Relaxed structures: amorphous La65Al35 oxide

A learned potential made each cell by melting and quenching, and DFT then relaxed it at 0 K.

A cell of the glass, with its volume free (Al14La26O60), relaxed in r2SCAN+rVV10:
100
Lattice="11.5078 0 0 0 11.5078 0 0 0 11.5078" pbc="T T T"
La 8.196 7.849 0.12
La 0.42 1.574 0.3
O 0.579 10.615 0.255
La 6.609 4.777 0.594
La 0.909 8.116 0.91
Al 5.465 10.811 1
O 0.782 3.788 1.237
La 8.26 1.5 1.389
O 6.728 9.643 1.433
La 2.821 4.983 1.546
O 3.915 10.087 1.485
O 5.772 0.937 1.581
O 10.836 6.674 1.865
O 7.218 6.593 2.026
La 10.095 4.41 2.228
O 7.904 3.583 2.337
La 5.128 7.795 2.34
O 10.771 1.414 2.389
O 5.146 4.488 2.4
O 2.811 7.11 2.407
O 9.236 8.79 2.613
Al 7.787 9.782 2.842
O 1.391 9.596 2.892
Al 2.941 10.441 2.926
O 8.434 11.388 3.112
La 4.641 2.308 3.222
O 2.825 0.672 3.305
Al 10.028 7.335 3.306
La 10.863 10.646 3.318
O 2.698 3.775 3.749
La 0.837 2.286 4.02
O 9.233 5.917 3.977
La 6.996 5.236 4.099
O 6.755 9.612 4.193
O 5.442 6.913 4.34
O 3.737 9.634 4.311
O 11.19 7.674 4.569
La 2.055 7.798 4.718
O 10.504 3.572 4.815
O 0.441 0.309 5.128
La 7.35 0.187 5.346
O 5.18 1.482 5.251
O 7.555 2.983 5.266
Al 2.629 4.213 5.499
O 9.888 10.162 5.512
O 1.507 5.555 5.74
Al 9.213 2.952 5.88
La 5.655 8.628 5.936
La 3.308 11.475 5.879
O 2.064 2.635 6.129
O 4.249 4.463 6.107
La 10.661 5.715 6.078
O 9.4 1.248 6.244
Al 10.659 0.054 6.292
O 8.48 7.388 6.465
Al 9.126 9.037 6.64
O 1.716 9.226 6.596
O 3.774 7.251 6.655
O 5.183 10.709 6.826
O 7.725 10.039 6.943
La 5.947 2.933 7.012
O 6.479 5.546 7.028
Al 4.731 5.854 7.032
O 9.292 3.927 7.344
Al 7.544 6.732 7.83
Al 1.201 10.27 7.867
O 11.327 11.396 7.897
O 10.062 8.89 8.099
O 2.506 11.448 8.163
La 1.744 2.246 8.45
O 11.333 6.384 8.397
O 6.289 7.903 8.382
La 2.133 7.284 8.454
O 6.785 1.409 8.58
O 4.201 3.026 8.696
O 4.449 5.895 8.854
La 6.544 10.486 8.868
O 2.021 4.602 9.105
Al 10.109 7.441 9.057
O 8.575 6.569 9.237
O 1.134 9.299 9.327
La 8.985 2.757 9.54
Al 3.68 4.479 9.581
Al 5.155 7.382 9.658
O 3.827 8.493 9.701
O 11.404 2.771 9.761
La 10.38 10.385 10.04
O 8.188 9.756 10.392
La 5.081 1.88 10.537
La 0.072 5.043 10.483
La 2.804 10.498 10.539
O 2.569 1.341 10.693
O 10.479 7.917 10.73
O 5.199 11.041 10.784
O 9.649 0.997 11.023
O 7.137 2.733 11.086
O 4.281 4.184 11.199
O 1.803 6.415 11.248
O 5.944 7.02 11.16
O 9.476 4.326 11.442

A cell of the glass, with its volume free (Al14La26O60), relaxed in r2SCAN+rVV10:
100
Lattice="11.5201 0 0 0 11.5201 0 0 0 11.5201" pbc="T T T"
Al 5.003 8.585 0.049
O 8.951 0.793 0.054
O 7.784 7.532 0.2
La 1.115 8.029 0.46
Al 1.82 4.284 0.576
Al 0.223 11.011 0.565
La 9.48 3.015 0.833
O 0.069 4.279 0.841
La 6.858 5.525 0.791
O 4.992 7.027 0.847
Al 3.44 10.991 0.821
O 2.216 5.991 0.944
O 0.034 1.153 1.034
O 1.819 10.344 1.01
O 4.753 9.83 1.272
La 5.212 2.566 1.535
O 2.829 3.202 1.468
O 10.676 9.994 1.589
O 6.573 0.402 1.735
O 7.512 3.193 1.936
La 9.293 7.903 1.858
O 3.667 0.637 2.156
O 8.907 5.669 2.339
La 8.955 11.484 2.274
Al 5.928 10.462 2.429
O 0.049 7.412 2.559
O 7.43 9.564 2.74
La 1.44 1.883 2.752
O 5.525 4.769 2.755
La 3.664 6.072 2.861
O 10.18 2.798 2.986
La 11.389 5.168 3.187
O 2.024 4.434 3.841
Al 3.72 0.096 3.861
La 7.823 4.381 4.022
La 0.58 9.331 3.968
O 5.097 10.541 3.965
O 2.008 11.192 4.049
O 2.532 7.98 4.138
O 10.179 0.135 4.221
Al 10.242 1.867 4.449
O 3.656 1.55 4.845
O 9.623 8.771 4.899
O 0.355 2.203 4.984
O 10.102 5.041 5.104
La 6.767 9.048 5.111
O 4.007 5.998 5.373
O 7.418 6.706 5.37
O 8.927 2.441 5.454
La 3.392 3.727 5.621
Al 3.313 7.611 5.647
O 6.104 3.779 5.784
O 7.321 11.312 6.143
O 4.782 8.423 6.178
La 1.675 0.536 6.333
O 0.551 9.922 6.285
La 9.637 6.915 6.351
La 9.741 10.6 6.424
La 7.181 2.159 6.901
La 10.989 3.419 6.892
La 5.908 5.928 6.944
O 2.32 7.696 7.123
O 1.9 2.733 7.177
O 11.025 0.754 7.433
O 0.044 5.697 7.582
O 6.991 9.097 7.643
Al 6.99 10.829 7.794
Al 1.663 6.284 7.922
O 2.849 4.987 8.045
O 10.069 8.707 8.057
O 8.965 3.076 8.287
O 8.319 5.972 8.266
O 2.788 11.087 8.293
O 5.525 0.065 8.469
La 4.524 9.078 8.466
La 0.741 9.288 8.554
O 6.378 3.921 8.672
Al 2.134 3.407 8.831
O 8.31 11.43 8.77
O 5.335 6.955 8.922
Al 8.07 4.388 9.047
O 3.801 2.421 9.119
Al 3.912 0.607 9.185
O 0.252 3.098 9.173
O 1.348 7.01 9.544
La 8.149 8.055 9.547
La 10.377 1.117 9.572
Al 5.265 3.225 9.861
La 11.075 5.401 10.103
La 3.671 6.109 10.34
O 2.086 4.276 10.398
O 6.13 9.29 10.389
O 0.033 10.669 10.363
O 3.461 8.527 10.649
O 8.672 4.603 10.68
La 6.82 0.026 10.846
O 6.121 2.09 10.825
O 4.015 0.147 10.858
O 5.021 4.384 11.148
O 10.598 7.384 11.213
